Relaxed structures from a DFT study of atomic O adsorbed on Ru(0001) precovered with 5.9 I per nm²

They can include metastable forms and reference structures, such as a clean host or a free molecule. Learned potentials proposed many of the starting structures, and made any amorphous part.

A slab (I6ORu64), relaxed in rev-vdW-DF2 with the first 32 atoms held:
71
Lattice="10.8425 0 0 -5.4212 9.3898 0 0 0 22.5" pbc="T T F"
Ru 0 1.565 6
Ru 2.711 1.565 6
Ru 5.421 1.565 6
Ru 8.132 1.565 6
Ru -1.355 3.912 6
Ru 1.355 3.912 6
Ru 4.066 3.912 6
Ru 6.777 3.912 6
Ru -2.711 6.26 6
Ru 0 6.26 6
Ru 2.711 6.26 6
Ru 5.421 6.26 6
Ru -4.066 8.607 6
Ru -1.355 8.607 6
Ru 1.355 8.607 6
Ru 4.066 8.607 6
Ru 1.355 0.783 8.138
Ru 4.066 0.783 8.138
Ru 6.777 0.783 8.138
Ru 9.487 0.783 8.138
Ru 0 3.13 8.138
Ru 2.711 3.13 8.138
Ru 5.421 3.13 8.138
Ru 8.132 3.13 8.138
Ru -1.355 5.477 8.138
Ru 1.355 5.477 8.138
Ru 4.066 5.477 8.138
Ru 6.777 5.477 8.138
Ru -2.711 7.825 8.138
Ru 0 7.825 8.138
Ru 2.711 7.825 8.138
Ru 5.421 7.825 8.138
Ru 0.005 1.561 10.255
Ru 2.714 1.565 10.27
Ru 5.423 1.553 10.266
Ru 8.133 1.565 10.252
Ru -1.349 3.913 10.266
Ru 1.363 3.914 10.258
Ru 4.066 3.922 10.28
Ru 6.783 3.924 10.289
Ru -2.725 6.263 10.303
Ru 0 6.261 10.272
Ru 2.729 6.251 10.268
Ru 5.426 6.251 10.267
Ru -4.065 8.6 10.291
Ru -1.353 8.604 10.268
Ru 1.35 8.607 10.256
Ru 4.074 8.598 10.277
Ru 1.341 0.783 12.326
Ru 4.045 0.793 12.321
Ru 6.789 0.765 12.307
Ru 9.489 0.791 12.294
Ru 0.014 3.135 12.304
Ru 2.732 3.147 12.336
Ru 5.437 3.101 12.334
Ru 8.141 3.122 12.304
Ru -1.355 5.469 12.332
Ru 1.386 5.458 12.322
Ru 0.009 7.841 12.322
Ru 2.672 7.83 12.32
Ru 3.986 5.436 12.364
Ru 6.825 5.428 12.442
Ru -2.67 7.843 12.365
Ru 5.405 7.891 12.399
O 5.331 6.249 13.521
I 10.691 0.191 14.599
I 6.998 3.625 14.647
I 0.137 4.577 14.576
I 1.379 8.622 14.584
I 3.437 2.011 14.68
I -2.461 7.471 14.995

A slab (I6ORu64), relaxed in rev-vdW-DF2 with the first 32 atoms held:
71
Lattice="10.8425 0 0 -5.4212 9.3898 0 0 0 22.5" pbc="T T F"
Ru 0 1.565 6
Ru 2.711 1.565 6
Ru 5.421 1.565 6
Ru 8.132 1.565 6
Ru -1.355 3.912 6
Ru 1.355 3.912 6
Ru 4.066 3.912 6
Ru 6.777 3.912 6
Ru -2.711 6.26 6
Ru 0 6.26 6
Ru 2.711 6.26 6
Ru 5.421 6.26 6
Ru -4.066 8.607 6
Ru -1.355 8.607 6
Ru 1.355 8.607 6
Ru 4.066 8.607 6
Ru 1.355 0.783 8.138
Ru 4.066 0.783 8.138
Ru 6.777 0.783 8.138
Ru 9.487 0.783 8.138
Ru 0 3.13 8.138
Ru 2.711 3.13 8.138
Ru 5.421 3.13 8.138
Ru 8.132 3.13 8.138
Ru -1.355 5.477 8.138
Ru 1.355 5.477 8.138
Ru 4.066 5.477 8.138
Ru 6.777 5.477 8.138
Ru -2.711 7.825 8.138
Ru 0 7.825 8.138
Ru 2.711 7.825 8.138
Ru 5.421 7.825 8.138
Ru 5.42 1.566 10.248
Ru -0.013 1.562 10.285
Ru 2.723 1.57 10.264
Ru 8.142 1.556 10.287
Ru -1.358 3.915 10.267
Ru 1.353 3.901 10.266
Ru 4.073 3.903 10.258
Ru 6.786 3.909 10.271
Ru -2.707 6.262 10.269
Ru 0.004 6.259 10.268
Ru 2.718 6.262 10.275
Ru 5.424 6.273 10.268
Ru -4.068 8.597 10.278
Ru -1.347 8.605 10.27
Ru 1.363 8.589 10.285
Ru 4.078 8.611 10.264
Ru 1.361 0.819 12.322
Ru 4.075 0.778 12.305
Ru 6.735 0.786 12.305
Ru -0.009 3.125 12.321
Ru 2.731 3.146 12.324
Ru 5.415 3.13 12.307
Ru 8.143 3.095 12.345
Ru 4.084 5.437 12.317
Ru -1.366 5.477 12.321
Ru 1.357 5.468 12.302
Ru 6.79 5.519 12.333
Ru 9.478 0.845 12.436
Ru -2.72 7.847 12.35
Ru 0.005 7.81 12.351
Ru 2.68 7.769 12.394
Ru 5.52 7.769 12.362
O 4.174 8.54 13.511
I 4.23 3.968 14.599
I 1.401 6.788 14.633
I 7.625 1.487 14.692
I 0.674 2.091 14.697
I -2.666 5.267 14.678
I -1.798 9.024 14.677

A slab (I6ORu64), relaxed in rev-vdW-DF2 with the first 32 atoms held:
71
Lattice="10.8425 0 0 -5.4212 9.3898 0 0 0 22.5" pbc="T T F"
Ru 0 1.565 6
Ru 2.711 1.565 6
Ru 5.421 1.565 6
Ru 8.132 1.565 6
Ru -1.355 3.912 6
Ru 1.355 3.912 6
Ru 4.066 3.912 6
Ru 6.777 3.912 6
Ru -2.711 6.26 6
Ru 0 6.26 6
Ru 2.711 6.26 6
Ru 5.421 6.26 6
Ru -4.066 8.607 6
Ru -1.355 8.607 6
Ru 1.355 8.607 6
Ru 4.066 8.607 6
Ru 1.355 0.783 8.138
Ru 4.066 0.783 8.138
Ru 6.777 0.783 8.138
Ru 9.487 0.783 8.138
Ru 0 3.13 8.138
Ru 2.711 3.13 8.138
Ru 5.421 3.13 8.138
Ru 8.132 3.13 8.138
Ru -1.355 5.477 8.138
Ru 1.355 5.477 8.138
Ru 4.066 5.477 8.138
Ru 6.777 5.477 8.138
Ru -2.711 7.825 8.138
Ru 0 7.825 8.138
Ru 2.711 7.825 8.138
Ru 5.421 7.825 8.138
Ru 1.358 8.612 10.249
Ru 0.006 1.565 10.273
Ru 2.716 1.566 10.275
Ru 5.426 1.556 10.263
Ru 8.129 1.564 10.282
Ru -1.356 3.903 10.265
Ru 1.353 3.906 10.264
Ru 4.073 3.92 10.29
Ru 6.778 3.919 10.27
Ru 2.724 6.239 10.266
Ru -2.718 6.252 10.284
Ru 0 6.258 10.253
Ru 5.43 6.26 10.272
Ru -4.076 8.611 10.286
Ru -1.346 8.613 10.261
Ru 4.089 8.584 10.287
Ru 1.361 0.787 12.325
Ru 4.083 0.796 12.322
Ru 6.78 0.756 12.332
Ru 9.489 0.754 12.316
Ru -0.025 3.133 12.329
Ru 2.689 3.146 12.327
Ru 5.434 3.08 12.332
Ru 8.13 3.169 12.339
Ru -1.37 5.481 12.327
Ru 1.354 5.477 12.295
Ru -2.671 7.848 12.327
Ru 0.008 7.819 12.293
Ru 2.68 7.825 12.29
Ru 6.832 5.428 12.361
Ru 4.015 5.45 12.41
Ru 5.461 7.887 12.447
O 5.483 6.195 13.547
I 2.449 4.778 14.617
I -1.202 7.093 14.581
I 2.524 9.051 14.624
I 4.829 1.896 14.705
I -1.375 3.172 14.701
I -4.484 9.206 14.766

A slab (I6ORu64), relaxed in rev-vdW-DF2 with the first 32 atoms held:
71
Lattice="10.8425 0 0 -5.4212 9.3898 0 0 0 22.5" pbc="T T F"
Ru 0 1.565 6
Ru 2.711 1.565 6
Ru 5.421 1.565 6
Ru 8.132 1.565 6
Ru -1.355 3.912 6
Ru 1.355 3.912 6
Ru 4.066 3.912 6
Ru 6.777 3.912 6
Ru -2.711 6.26 6
Ru 0 6.26 6
Ru 2.711 6.26 6
Ru 5.421 6.26 6
Ru -4.066 8.607 6
Ru -1.355 8.607 6
Ru 1.355 8.607 6
Ru 4.066 8.607 6
Ru 1.355 0.783 8.138
Ru 4.066 0.783 8.138
Ru 6.777 0.783 8.138
Ru 9.487 0.783 8.138
Ru 0 3.13 8.138
Ru 2.711 3.13 8.138
Ru 5.421 3.13 8.138
Ru 8.132 3.13 8.138
Ru -1.355 5.477 8.138
Ru 1.355 5.477 8.138
Ru 4.066 5.477 8.138
Ru 6.777 5.477 8.138
Ru -2.711 7.825 8.138
Ru 0 7.825 8.138
Ru 2.711 7.825 8.138
Ru 5.421 7.825 8.138
Ru 2.718 1.56 10.247
Ru 5.42 1.571 10.245
Ru 4.07 3.91 10.246
Ru -0.007 1.563 10.267
Ru 8.151 1.56 10.28
Ru -1.349 3.912 10.271
Ru 1.352 3.907 10.271
Ru 6.786 3.908 10.267
Ru -2.703 6.26 10.27
Ru 0.004 6.261 10.271
Ru 2.725 6.28 10.295
Ru 5.429 6.272 10.288
Ru -4.079 8.597 10.294
Ru -1.351 8.602 10.268
Ru 1.365 8.589 10.281
Ru 4.072 8.61 10.273
Ru 1.387 0.813 12.318
Ru 4.062 0.787 12.29
Ru 6.739 0.806 12.306
Ru -0.024 3.11 12.341
Ru 2.715 3.127 12.289
Ru 5.421 3.127 12.293
Ru 4.069 5.421 12.326
Ru -1.348 5.47 12.325
Ru 1.372 5.471 12.319
Ru 6.772 5.485 12.316
Ru -2.698 7.839 12.331
Ru 0.009 7.825 12.325
Ru 9.504 0.85 12.358
Ru 8.155 3.112 12.356
Ru 2.642 7.826 12.441
Ru 5.471 7.773 12.447
O 4.085 8.701 13.547
I 2.786 0.232 14.579
I 6.484 2.265 14.605
I 2.898 4.421 14.604
I -0.981 4.157 14.662
I 6.274 6.414 14.776
I 1.091 7.741 14.773
